Relaxed point defects in CdGaON (Pca21)

Each is one defect in a periodic cell, named by the atoms that it adds and removes. Nearby atoms may have rearranged, and its site needn't be the most stable one. Unless it was free, the lattice is the bulk crystal's, which may come from another functional.

One interstitial He atom (Cd16Ga16HeN16O16), relaxed in r2SCAN with the lattice free:
65
Lattice="-5.8233 -6.921 -5.3426 5.8137 -6.9105 -5.3458 23.271 0.0135 10.6918" pbc="T T T"
Ga -0.543 -11.111 -7.952
N 5.188 -10.998 -6.025
N 2.274 -9.729 -6.027
O 8.414 -12.763 -5.724
O -0.285 -7.958 -5.722
O 5.504 -7.949 -5.719
Cd -2.502 -7.913 -5.351
Cd 3.283 -7.905 -5.362
Ga 9.232 -11.086 -5.28
Ga 6.325 -9.625 -5.269
N 9.312 -11.013 -3.355
N 12.213 -9.725 -3.358
N 6.404 -9.688 -3.341
O 9.025 -7.954 -3.088
O 3.101 -7.949 -3.075
O 0.252 -5.851 -3.046
O 6.096 -5.873 -3.04
Cd 5.27 -7.911 -2.685
Cd 11.216 -7.902 -2.663
Cd 2.46 -5.885 -2.658
Cd 8.347 -5.871 -2.716
Ga 11.081 -11.093 -2.6
Ga 8.193 -9.626 -2.61
Ga 13.979 -9.637 -2.612
Ga -0.535 -4.159 -2.603
He 7.295 -7.576 -1.558
N 16.834 -10.998 -0.686
N 13.91 -9.713 -0.689
N 5.19 -4.101 -0.684
N 2.281 -2.801 -0.679
O 20.052 -12.755 -0.372
O 11.359 -7.951 -0.376
O 8.439 -5.858 -0.388
O 17.08 -7.949 -0.343
Cd 14.894 -7.897 0.039
Cd 6.208 -5.908 0.033
Cd 12.028 -5.888 0.009
Ga 20.864 -11.074 0.068
Ga 17.958 -9.613 0.066
Cd 9.173 -7.907 0.066
Ga 9.237 -4.179 0.064
Ga 6.328 -2.729 0.065
N 20.954 -11 1.994
N 18.052 -9.7 1.992
N 23.859 -9.714 1.989
N 9.322 -4.087 1.99
O 14.789 -7.94 2.325
O 20.638 -7.939 2.329
O 17.724 -5.852 2.306
O 11.893 -5.848 2.29
Ga 19.818 -9.627 2.748
Ga 25.626 -9.621 2.744
Cd 17.009 -7.899 2.685
Cd 22.86 -7.895 2.694
Cd 14.1 -5.884 2.695
Cd 19.936 -5.883 2.698
Ga 11.098 -4.159 2.736
N 16.825 -4.094 4.665
N 13.932 -2.777 4.668
O 20.07 -5.838 4.983
Cd 17.851 -5.902 5.371
Cd 23.664 -5.887 5.365
Ga 20.886 -4.149 5.4
Ga 17.967 -2.725 5.411
N 20.973 -4.05 7.323
